Relaxed surfaces of CoTa2O2H4F12 (P-1)

Miller indices refer to the conventional cell with roughly a = 7.5 Å, b = 7.4 Å, c = 7.0 Å, alpha = 127.6°, beta = 119.5°, gamma = 85.4°. A slab's termination, or an adsorbate's site, needn't be the most stable one. Unless it was free, the lattice is the bulk crystal's, which may come from another functional.

A (2-21) slab (10 Co, 120 F, 40 H, 20 O and 20 Ta atoms), relaxed in r2SCAN+rVV10 with the first 78 atoms held:
210
Lattice="10.9748 0 0 0.6795 19.9426 0 0 0 28.1989" pbc="T T F"
F 7.66 1.376 11.912
F 2.513 11.348 11.912
F 2.911 1.216 12.03
F 8.738 11.187 12.03
H 0.753 0.347 12.138
H 6.58 10.318 12.138
F 7.696 6.938 12.492
F 2.245 7.46 12.46
F 2.549 16.909 12.492
F 8.072 17.431 12.46
F 1.31 3.25 12.713
F 7.023 3.81 12.731
F 7.137 13.221 12.713
F 1.875 13.781 12.731
O 0.198 0.536 12.912
O 0.502 9.655 12.943
H 5.258 9.914 12.893
O 6.025 10.507 12.912
O 6.329 19.626 12.943
H 11.085 19.885 12.893
H 6.417 0.277 12.961
H 1.269 10.248 12.961
F 4.652 6.381 13.124
F 10.365 6.941 13.142
F 10.479 16.352 13.124
F 5.217 16.912 13.142
F 9.43 2.731 13.395
F 3.979 3.253 13.362
F 4.282 12.702 13.395
F 9.806 13.224 13.362
H 10.922 9.844 13.716
H 5.774 19.815 13.716
F 8.764 8.975 13.825
F 3.617 18.946 13.825
F 4.014 8.814 13.943
F 9.842 18.786 13.943
Co 0.284 2.126 14.099
Ta 3.198 7.111 14.099
Ta 8.685 7.111 14.099
Co 6.111 12.097 14.099
Ta 3.537 17.083 14.099
Ta 9.025 17.083 14.099
F 2.381 5.409 14.256
F 8.208 15.38 14.256
F 8.606 5.248 14.374
F 3.458 15.219 14.374
H 6.448 4.379 14.483
H 1.301 14.351 14.483
F 7.564 0.999 14.837
F 2.113 1.521 14.804
F 2.417 10.97 14.837
F 7.94 11.492 14.804
F 7.006 7.282 15.057
F 1.743 7.842 15.075
F 1.858 17.253 15.057
F 7.57 17.813 15.075
H 5.126 3.975 15.237
H 10.953 13.946 15.237
O 0.37 3.716 15.287
H 1.138 4.309 15.306
O 5.893 4.568 15.256
O 6.198 13.687 15.287
H 6.965 14.281 15.306
O 0.746 14.54 15.256
F 4.52 0.442 15.468
F 10.233 1.002 15.486
F 10.348 10.413 15.468
F 5.085 10.973 15.486
F 4.151 6.763 15.739
F 9.674 7.285 15.706
F 9.978 16.734 15.739
F 4.526 17.256 15.706
H 10.79 3.905 16.061
H 5.643 13.876 16.061
F 8.632 3.036 16.169
F 3.485 13.007 16.169
F 3.883 2.875 16.287
F 9.71 12.847 16.287
F 2.24 8.568 7.77
F 7.652 9.397 7.756
F 8.067 18.539 7.771
F 2.505 19.368 7.756
O 5.746 2.023 8.404
F 9.831 7.902 8.421
F 4.874 8.899 8.416
O 0.598 11.994 8.404
F 4.684 17.873 8.422
F 10.701 18.871 8.415
H 6.598 1.539 8.473
H 1.45 11.51 8.473
H 5.018 1.39 8.608
H 10.845 11.361 8.608
F 8.078 0.854 8.955
F 2.93 10.825 8.955
F 3.761 0.494 9.218
F 9.588 10.466 9.219
Ta 8.502 8.872 9.314
Ta 3.243 8.961 9.305
Ta 3.355 18.843 9.314
Ta 9.07 18.932 9.305
Co 5.714 3.686 9.374
O 5.489 5.571 9.389
H 6.243 6.208 9.424
F 7.5 7.234 9.45
Co 0.567 13.658 9.374
O 11.317 15.542 9.39
H 1.095 16.179 9.425
F 2.353 17.205 9.45
H 4.652 6.062 9.55
H 10.479 16.034 9.551
F 3.337 7.067 9.67
F 9.164 17.039 9.671
F 2.281 2.834 10.051
F 7.545 3.518 10.097
F 8.108 12.805 10.051
F 2.398 13.489 10.097
F 1.524 9.014 10.293
F 7.351 18.985 10.293
F 7.214 9.673 10.465
F 2.066 19.644 10.465
O 0.507 6.336 10.715
O 6.334 16.307 10.715
F 9.868 2.301 10.771
H 1.376 5.906 10.757
F 4.721 12.272 10.771
H 7.203 15.877 10.757
F 4.762 2.992 10.921
F 10.589 12.964 10.92
H 10.81 5.684 10.977
F 9.543 8.474 10.953
F 4.098 9.294 10.961
H 5.663 15.655 10.976
F 4.395 18.446 10.953
F 9.926 19.265 10.961
F 2.897 4.933 11.417
F 8.724 14.905 11.417
F 9.379 4.744 11.607
F 4.231 14.715 11.607
Co 0.4 8.083 11.716
Co 6.227 18.054 11.716
Ta 2.984 3.066 11.78
Ta 8.489 3.074 11.769
Ta 3.342 13.046 11.769
Ta 8.812 13.037 11.78
Ta 3.054 1.177 16.43
Ta 8.559 1.186 16.419
Ta 8.881 11.149 16.43
Ta 3.411 11.157 16.419
Co 5.995 6.14 16.483
Co 0.847 16.111 16.483
F 7.992 9.479 16.592
F 2.844 19.45 16.592
F 3.498 9.29 16.782
F 9.325 19.261 16.782
F 2.297 4.929 17.238
F 7.827 5.749 17.246
H 6.56 8.539 17.222
F 8.124 14.901 17.238
F 2.679 15.72 17.246
H 1.412 18.51 17.222
F 6.781 1.259 17.278
F 1.633 11.231 17.278
F 1.675 1.951 17.428
H 5.019 8.317 17.442
F 7.502 11.922 17.428
H 10.847 18.289 17.442
O 5.888 7.887 17.484
O 0.741 17.859 17.484
F 10.157 4.55 17.734
F 5.009 14.521 17.734
F 4.871 5.209 17.905
F 10.698 15.18 17.906
F 3.998 0.734 18.102
F 9.262 1.418 18.148
F 9.825 10.705 18.102
F 4.114 11.389 18.147
F 3.058 7.155 18.528
F 8.886 17.127 18.529
H 1.743 8.16 18.648
H 7.57 18.132 18.649
F 9.87 6.989 18.748
F 4.722 16.96 18.749
Co 5.829 0.565 18.825
H 11.127 8.015 18.774
O 0.906 8.652 18.809
Co 0.681 10.537 18.825
H 5.98 17.986 18.775
O 6.733 18.623 18.81
Ta 3.152 5.262 18.894
Ta 8.868 5.351 18.885
Ta 8.979 15.233 18.894
Ta 3.72 15.323 18.885
F 7.782 3.757 18.98
F 2.635 13.728 18.98
F 3.465 3.398 19.244
F 9.292 13.369 19.244
H 6.525 2.862 19.591
H 1.377 12.833 19.59
H 4.945 2.713 19.726
H 10.772 12.684 19.726
O 5.797 2.229 19.795
F 1.522 5.324 19.783
F 7.539 6.321 19.777
O 0.649 12.2 19.795
F 7.349 15.295 19.783
F 2.391 16.292 19.778
F 9.718 4.827 20.443
F 4.156 5.655 20.428
F 4.57 14.797 20.443
F 9.982 15.626 20.429

A (010) slab (4 Co, 48 F, 16 H, 8 O and 8 Ta atoms), relaxed in r2SCAN+rVV10 with the first 30 atoms held:
84
Lattice="7.0447 0 0 -0.3567 13.0956 0 0 0 29.3038" pbc="T T F"
H 3.363 4.436 12.565
H 6.707 10.984 12.565
O 2.581 3.967 12.899
O 5.925 10.515 12.899
F 5.207 2.024 13.011
F 1.507 8.572 13.011
F 0.754 2.026 13.684
F 6.846 6.341 13.722
F 4.098 8.574 13.684
F 3.145 12.889 13.722
H 2.352 4.33 13.769
H 5.696 10.878 13.769
F 2.53 6.538 14.44
F 5.874 13.086 14.44
Ta 6.123 1.87 14.652
Ta 2.423 8.418 14.652
F 6.016 3.75 14.864
F 2.315 10.298 14.864
H 6.193 5.957 15.535
H 2.493 12.505 15.535
F 4.448 1.714 15.62
F 1.7 3.947 15.582
F 0.747 8.262 15.62
F 5.044 10.494 15.582
F -0.005 1.716 16.292
F 3.339 8.263 16.292
O 5.965 6.321 16.405
O 2.264 12.868 16.405
H 5.183 5.851 16.739
H 1.482 12.399 16.739
F 2.378 4.458 7.646
F 5.102 4.225 7.908
F 3.456 2.156 8.622
Ta 3.604 3.99 8.961
F 3.614 5.81 9.624
F 6.341 5.77 10.034
F 2.446 12.142 10.091
F 2.039 3.741 10.208
H 3.679 7.379 10.357
F 4.681 3.507 10.516
H 6.138 2.382 10.712
O 6.943 1.832 10.797
O 3.482 8.195 10.87
H 6.612 0.968 11.082
H 2.625 8.016 11.293
F 6.211 7.982 11.548
F 4.655 12.832 11.453
F 2.711 1.296 11.578
F 1.368 6.413 11.553
Co 1.353 2.836 11.832
Ta 6.583 6.069 11.853
Co 4.747 9.278 11.929
Ta 2.831 12.561 11.862
F 3.261 10.674 12.145
F 6.906 4.205 12.16
F 4.733 5.856 12.245
F 1.01 12.135 12.307
F 0.134 11.248 16.997
F 3.813 4.432 17.059
F 1.64 6.083 17.143
F 4.928 12.71 17.159
Co 3.799 1.009 17.375
Ta 5.358 10.823 17.441
Ta 1.963 4.219 17.451
Co 0.148 7.451 17.472
F 5.835 8.992 17.725
F 2.335 2.306 17.755
F 0.133 3.875 17.751
F 3.534 10.552 17.851
H 5.92 2.272 18.011
H 1.933 9.319 18.222
O 5.064 2.093 18.433
O 1.603 8.456 18.506
H 2.408 7.906 18.592
F 3.865 6.781 18.788
H 4.867 2.908 18.947
F 6.507 6.546 19.096
F 5.743 11.242 19.213
F 2.205 4.517 19.27
F 4.932 4.478 19.68
Ta 4.942 6.298 20.343
F 5.09 8.131 20.682
F 3.444 6.062 21.396
F 6.168 5.83 21.657

A (01-1) slab (4 Co, 48 F, 16 H, 8 O and 8 Ta atoms), relaxed in r2SCAN+rVV10 with the first 38 atoms held:
84
Lattice="7.3615 0 0 -2.1444 11.6582 0 0 0 30.281" pbc="T T F"
F 2.341 5.328 12.176
F 4.95 11.157 12.176
F 4.924 4.995 12.793
F 0.171 10.824 12.793
H 1.111 4.308 13.318
H 3.72 10.137 13.318
F 5.264 2.259 13.428
F 0.511 8.088 13.428
O 0.186 4.107 13.532
O 2.795 9.936 13.532
F 0.833 1.141 13.933
F 3.441 6.971 13.933
F 2.992 3.474 14.377
F 5.6 9.303 14.377
H 0.107 4.011 14.495
H 2.715 9.841 14.495
F 3.369 0.847 14.803
F 5.977 6.676 14.803
Ta 4.363 2.413 15.141
Ta -0.39 8.242 15.141
F 5.358 3.979 15.478
F 0.605 9.808 15.478
H 1.258 0.814 15.786
H 3.867 6.643 15.786
F 5.735 1.352 15.904
F 0.982 7.181 15.904
F 0.532 3.684 16.348
F 3.141 9.513 16.348
O 1.179 0.719 16.749
O 3.787 6.548 16.749
F 3.462 2.567 16.853
F -1.291 8.396 16.853
H 0.254 0.518 16.964
H 2.863 6.347 16.964
F -0.95 5.66 17.488
F 1.658 11.489 17.488
F 1.633 5.327 18.105
F 4.241 11.156 18.105
F 4.019 10.688 7.377
F 3.944 0.148 8.524
F 2.148 9.185 8.784
Ta 3.237 10.721 9.052
F 6.211 0.696 9.643
H 0.575 8.969 9.775
F 4.655 9.688 9.803
H 5.46 2.126 10.239
F 1.577 0.101 10.383
F 4.265 5.898 10.406
H -0.744 8.997 10.645
O 0.215 8.868 10.671
O 5.064 2.833 10.794
F 2.415 10.693 10.885
H 4.217 2.483 11.125
F 0.251 2.193 11.529
F 2.744 7.907 11.457
Ta 1.251 0.624 12.141
F 2.806 1.734 12.079
Ta 3.852 6.486 12.131
F 5.342 7.634 12.126
Co 1.485 9.403 12.13
Co 6.243 3.533 12.206
Ta 0.122 4.169 18.15
Co 5.092 7.122 18.075
Ta 2.722 10.031 18.14
Co 2.488 1.252 18.151
F 5.993 3.021 18.156
F 1.168 8.921 18.202
F 1.23 2.748 18.824
F 3.722 8.462 18.752
H -0.243 8.172 19.156
F -0.586 11.62 19.396
O -1.09 7.822 19.487
H 4.718 1.658 19.636
O 3.758 1.787 19.61
F -0.291 4.756 19.875
F 2.397 10.554 19.898
H -1.486 8.529 20.042
F 6.681 0.967 20.478
H 3.399 1.686 20.506
F 5.124 9.959 20.638
Ta -1.408 11.592 21.229
F 1.825 1.47 21.497
F 0.03 10.507 21.757
F 5.171 11.626 22.904

A (01-1) slab (6 Co, 72 F, 24 H, 12 O and 12 Ta atoms), relaxed in r2SCAN+rVV10 with the first 40 atoms held:
126
Lattice="7.3615 0 0 -2.1444 11.6582 0 0 0 36.2592" pbc="T T F"
F 5.358 3.979 15.478
F 0.605 9.808 15.478
H 1.258 0.814 15.786
H 3.867 6.643 15.786
F 5.735 1.352 15.904
F 0.982 7.181 15.904
F 0.532 3.684 16.348
F 3.141 9.513 16.348
O 1.179 0.719 16.749
O 3.787 6.548 16.749
F 3.462 2.567 16.853
F -1.291 8.396 16.853
H 0.254 0.518 16.964
H 2.863 6.347 16.964
F -0.95 5.66 17.488
F 1.658 11.489 17.488
Co 2.494 1.274 18.13
Ta 0.118 4.189 18.13
F 1.633 5.327 18.105
Co 5.103 7.103 18.13
Ta 2.727 10.018 18.13
F 4.241 11.156 18.105
F 5.965 3.05 18.154
F 1.212 8.879 18.154
F 1.186 2.718 18.772
F 3.795 8.547 18.772
H 4.735 2.03 19.296
H -0.018 7.86 19.296
F 4.135 5.811 19.406
F -0.618 11.64 19.406
O 3.81 1.83 19.51
O -0.943 7.659 19.51
F -0.296 4.693 19.912
F 2.312 10.522 19.912
F 6.615 1.197 20.355
F 1.862 7.026 20.355
H 3.731 1.734 20.473
H -1.022 7.563 20.473
F 2.24 4.399 20.782
F 4.848 10.228 20.782
F 4.228 10.463 7.474
F 1.921 11.583 8.457
F 2.332 9.002 8.883
Ta 3.365 10.58 9.105
F 6.283 0.603 9.628
H 0.608 8.902 9.764
F 4.784 9.631 9.98
H 5.583 2.028 10.24
F 4.188 5.856 10.342
F 1.585 0.075 10.416
O 0.203 8.881 10.645
H -0.741 9.099 10.559
O 5.188 2.737 10.79
F 2.475 10.627 10.904
H 4.339 2.391 11.123
F 0.428 2.281 11.493
F 2.652 7.781 11.501
F 2.945 1.677 12.056
F 2.29 5.143 12.08
Ta 3.784 6.343 12.1
Co 1.469 9.37 12.122
Ta 1.325 0.671 12.164
Co 6.337 3.485 12.202
F 5.232 7.535 12.169
F 4.906 11.399 12.283
F 4.938 4.872 12.67
F 0.14 10.802 12.819
H 1.146 4.379 13.326
H 3.723 10.039 13.334
F 0.482 8.096 13.412
F 5.327 2.253 13.465
O 0.202 4.238 13.52
O 2.8 9.823 13.533
F 0.967 1.299 13.931
F 3.353 6.691 13.927
F 3 3.441 14.339
F 5.592 9.31 14.391
H 0.076 4.172 14.481
H 2.694 9.8 14.497
F 3.414 0.823 14.791
F 5.969 6.677 14.808
Ta 4.366 2.41 15.147
Ta -0.393 8.242 15.136
Ta 0.623 0.139 21.112
Ta 3.237 5.964 21.123
F 1.574 1.725 21.468
F 4.237 7.53 21.451
H 0.151 4.407 21.762
H 2.768 10.035 21.778
F 4.614 4.897 21.868
F -0.156 10.766 21.921
F 4.022 1.25 22.328
F -0.509 7.515 22.332
O 0.044 4.384 22.727
O 2.642 9.969 22.74
F 7.023 0.295 22.795
F 2.362 6.111 22.847
H 6.483 4.168 22.926
H 1.698 9.828 22.933
F 2.704 3.405 23.44
F 5.268 9.334 23.589
F 5.3 2.808 23.977
Ta 3.664 1.878 24.095
Co 1.376 4.837 24.137
F 4.974 6.672 24.09
Co 3.869 10.721 24.057
F 2.044 0.871 24.203
Ta -0.939 7.864 24.16
F 0.554 9.063 24.18
F 4.56 0.267 24.766
F 0.193 6.426 24.758
H 0.649 0.157 25.136
F 0.37 3.58 25.355
O 5.018 11.47 25.469
O 2.642 5.325 25.614
H 3.585 5.107 25.701
F 3.403 2.474 25.843
F -1.343 8.35 25.917
H 6.767 0.52 26.019
F 5.422 4.576 26.279
H 2.236 5.305 26.495
F 6.068 1.945 26.631
Ta -0.521 3.627 27.154
F 0.512 5.204 27.377
F 0.923 2.624 27.803
F 5.978 3.744 28.785

A (11-1) slab (6 Co, 72 F, 24 H, 12 O and 12 Ta atoms), relaxed in r2SCAN+rVV10:
126
Lattice="9.3378 0 0 -1.4214 10.0232 0 0 0 32.8291" pbc="T T F"
O 5.61 9.881 8.262
H 6.165 9.119 8.543
O 3.321 0.154 8.714
H 7.45 0.62 8.722
F 3.008 7.792 8.964
H 1.265 9.503 9.035
Co 3.782 9.664 8.979
H 3.024 1.001 9.092
F 0.768 3.486 9.331
F 7.119 7.934 9.266
F -0.614 5.832 9.64
F 8.131 1.725 9.83
F 3.517 2.605 9.802
F 4.64 5.928 9.873
F 0.305 8.338 9.884
F 5.991 3.538 10.207
F 5.478 0.963 10.42
F 1.293 1.073 10.484
F 4.847 8.527 10.481
Ta 8.255 7.291 10.674
Ta 0.191 2.592 10.849
F 2.117 5.911 10.822
Ta 3.52 7.126 10.759
Ta 4.766 2.586 11.228
F 8.36 3.904 11.526
F 6.802 6.375 11.502
F 2.455 8.523 11.455
F 7.677 8.871 11.713
F 1.558 3.273 11.948
F 4.061 4.21 11.964
F 3.612 1.456 12.24
F 0.01 6.841 12.153
F 8.92 1.525 12.411
F 4.203 6.806 12.52
F 6.025 2.362 12.635
H 6.556 5.367 12.946
H 2.3 0.3 12.954
H 1.499 5.738 13.224
H 6.673 0.828 13.358
Co 7.632 9.861 13.51
O 0.277 9.884 13.576
O 5.639 10.002 13.629
O 6.072 5.071 13.738
Co 4.085 5.154 13.763
O 2.104 5.346 13.872
H 6.623 4.442 14.235
H 1.582 4.745 14.433
H 0.743 9.742 14.413
H 5.239 9.754 14.478
F 3.894 3.348 14.686
F 7.447 8.188 14.723
F 2.684 8.035 14.781
F 7.636 3.161 15.107
F 9.117 0.939 15.368
F 0.909 3.396 15.448
F -0.365 6.139 15.461
F 5.394 1.323 15.6
F 4.226 5.967 15.592
F 4.987 8.584 15.915
F 2.799 1.308 16.06
F 0.307 8.668 16.127
Ta 4.19 2.533 16.417
Ta 8.859 2.533 16.418
Ta 3.48 7.544 16.418
Ta 8.149 7.545 16.418
F 6.653 6.422 16.707
F 5.582 3.758 16.774
F 1.973 6.506 16.922
F 2.986 3.743 17.234
F 2.733 9.121 17.243
F 7.471 1.668 17.388
F 7.325 8.951 17.374
F 8.599 4.127 17.467
F 0.744 1.903 17.728
F 4.485 1.717 18.148
F -0.488 6.902 18.112
F 4.277 7.051 18.054
H 6.797 0.318 18.403
H 1.72 5.335 18.357
H 6.214 5.355 18.423
H 1.755 0.621 18.602
O 4.853 9.741 18.965
Co 2.872 9.934 19.072
O 0.885 10.015 19.098
O 1.318 5.086 19.206
Co -0.674 5.228 19.324
O 6.681 5.209 19.259
H 1.705 4.237 19.477
H 5.457 9.351 19.615
H 6.079 4.768 19.881
H 0.401 9.718 19.89
F 2.353 2.704 20.197
F 2.756 8.284 20.316
F 8.794 3.538 20.419
F 4.766 3.609 20.592
F 6.948 8.246 20.682
F 4.318 0.856 20.87
F 6.819 1.79 20.885
F -0.72 6.214 21.123
F 0.017 1.159 21.303
F 0.157 8.707 21.333
F 4.501 6.567 21.381
Ta 3.611 2.48 21.604
Ta 8.188 2.471 21.982
F 4.843 9.177 22.016
Ta 3.438 7.965 22.078
Ta 8.04 7.795 22.161
F 7.084 3.989 22.348
F 2.9 4.104 22.411
F 2.109 6.564 22.356
F 2.385 1.528 22.623
F 4.857 2.461 23.033
F 0.248 3.34 22.998
F 6.652 6.748 22.951
F 2.318 9.164 22.963
F 7.574 9.254 23.194
F 7.613 1.577 23.5
F -0.163 7.151 23.571
H 5.352 4.062 23.745
H 5.691 5.583 23.8
Co 3.174 5.425 23.855
F 3.949 7.297 23.872
H 0.928 4.441 24.111
O 5.056 4.91 24.122
H 0.791 5.965 24.292
O 1.346 5.204 24.572

A (11-1) slab (8 Co, 96 F, 32 H, 16 O and 16 Ta atoms), relaxed in r2SCAN+rVV10:
168
Lattice="9.3378 0 0 -1.4214 10.0232 0 0 0 38.3108" pbc="T T F"
O 5.593 9.849 8.275
H 6.139 9.08 8.552
O 3.298 0.135 8.733
H 7.441 0.585 8.735
F 2.992 7.779 8.979
H 1.241 9.48 9.043
Co 3.761 9.653 8.99
H 2.992 0.979 9.111
F 0.755 3.472 9.317
F 7.06 7.859 9.259
F -0.653 5.784 9.639
F 8.121 1.708 9.827
F 3.504 2.613 9.798
F 4.623 5.92 9.9
F 0.256 8.296 9.864
F 5.974 3.55 10.228
F 5.471 0.978 10.4
F 1.287 1.057 10.462
F 4.813 8.524 10.514
Ta 8.214 7.246 10.665
Ta 0.186 2.577 10.836
F 2.092 5.894 10.821
Ta 3.492 7.113 10.777
Ta 4.743 2.586 11.231
F 8.353 3.878 11.528
F 6.779 6.341 11.534
F 2.409 8.5 11.468
F 7.634 8.849 11.668
F 1.557 3.26 11.929
F 4.033 4.194 11.997
F -0.018 6.825 12.145
F 3.597 1.421 12.21
F 8.938 1.503 12.402
F 4.164 6.794 12.542
F 5.998 2.344 12.637
H 2.331 0.194 12.874
H 6.485 5.326 12.99
H 1.435 5.768 13.209
H 6.681 0.828 13.38
O 0.3 9.788 13.498
Co 7.649 9.823 13.463
O 5.664 10.009 13.648
O 5.998 5.038 13.782
Co 4.01 5.149 13.801
O 2.035 5.377 13.863
H 6.538 4.393 14.269
H 0.792 9.541 14.294
H 1.506 4.795 14.436
H 5.256 9.734 14.487
F 3.72 3.339 14.717
F 7.459 8.159 14.667
F 7.655 3.025 14.915
F 2.633 8.122 14.874
F -0.103 0.869 15.323
F -0.32 6.14 15.426
F 5.23 1.282 15.491
F 0.893 3.393 15.46
F 4.137 6.034 15.6
F 4.949 8.649 15.942
F 0.296 8.671 16.125
F 2.728 1.331 16.295
Ta 8.809 2.456 16.308
Ta 4.175 2.538 16.425
Ta 8.145 7.526 16.371
Ta 3.45 7.607 16.494
F 5.615 3.742 16.553
F 6.626 6.428 16.581
F 1.98 6.569 17.051
F 7.405 1.536 17.185
F 3.051 3.802 17.299
F 8.376 4.079 17.275
F 7.312 8.914 17.349
F 2.763 9.155 17.413
F 0.598 1.988 17.765
F 4.408 7.075 18.042
F -0.543 6.803 18.051
F 4.638 1.796 18.151
H 1.673 4.849 18.345
H 6.863 0.106 18.434
H 1.876 0.856 18.524
H 5.968 5.806 18.515
O 1.108 4.779 19.13
Co 8.478 5.043 19.08
O 6.505 5.293 19.14
Co 4.329 0.066 19.231
O 2.361 0.33 19.181
O 4.881 9.839 19.171
H 1.594 4.253 19.787
H 5.418 9.326 19.796
H 5.945 5.003 19.876
H 1.797 0.26 19.966
F 8.169 3.313 20.16
F 6.978 8.057 20.269
F 2.591 8.329 20.26
F 2.872 3.121 20.546
F -0.715 5.977 20.898
F 4.432 1.03 21.036
F 0.418 1.307 21.012
F 4.074 6.218 20.962
F 5.402 3.573 21.126
F 0.068 8.564 21.259
F 4.759 8.705 21.73
F 7.192 1.367 21.757
Ta 7.936 7.526 21.817
Ta 8.633 2.571 21.885
Ta 3.24 7.606 21.94
Ta 3.999 2.653 22.003
F 0.742 3.778 22.016
F 1.752 6.461 22.186
F 6.436 6.484 22.369
F 7.249 9.099 22.711
F 7.577 3.827 22.82
F 2.577 1.716 22.851
F 2.368 8.992 22.885
F 3.572 4.24 22.988
F 5.152 2.084 23.396
F -0.585 7.01 23.437
F -0.25 1.77 23.594
F 3.927 6.973 23.644
H 6.129 5.398 23.824
H 1.963 0.314 23.875
H 6.27 0.716 24.041
H 1.256 5.592 24.016
O 0.013 9.755 24.448
O 6.809 0.071 24.529
Co 7.375 9.983 24.51
O 5.721 5.123 24.663
O 1.748 5.344 24.813
Co 3.736 5.31 24.848
H 6.125 4.281 24.931
H 0.613 9.365 25.102
H 4.901 9.806 25.321
H 1.138 4.916 25.437
F 6.809 2.765 25.674
F 7.222 8.338 25.769
F 3.868 3.606 25.909
F -0.128 3.688 26.1
F 2.065 8.308 26.165
F 8.774 0.915 26.314
F 1.912 1.849 26.383
F 3.752 6.283 26.643
F 4.454 1.231 26.782
F -0.361 6.632 26.843
F 4.606 8.792 26.777
Ta 8.064 2.523 27.08
Ta 3.283 2.532 27.475
Ta 7.893 8.019 27.534
F -0.045 9.238 27.49
Ta 3.171 7.887 27.646
F 2.183 4.052 27.849
F 6.573 6.609 27.797
F 7.336 4.131 27.911
F 6.833 1.559 28.083
F 1.791 6.836 28.446
F 6.762 9.212 28.411
F -0.034 2.496 28.513
F 4.686 3.402 28.483
F 2.701 9.349 28.671
F 2.714 1.637 28.994
F 4.325 7.273 29.051
H 0.478 4.13 29.2
Co 7.624 5.479 29.321
H 0.807 5.652 29.268
F -0.944 7.353 29.332
H 5.366 4.524 29.576
O 0.171 4.974 29.578
H 5.247 6.052 29.759
O 5.793 5.283 30.036
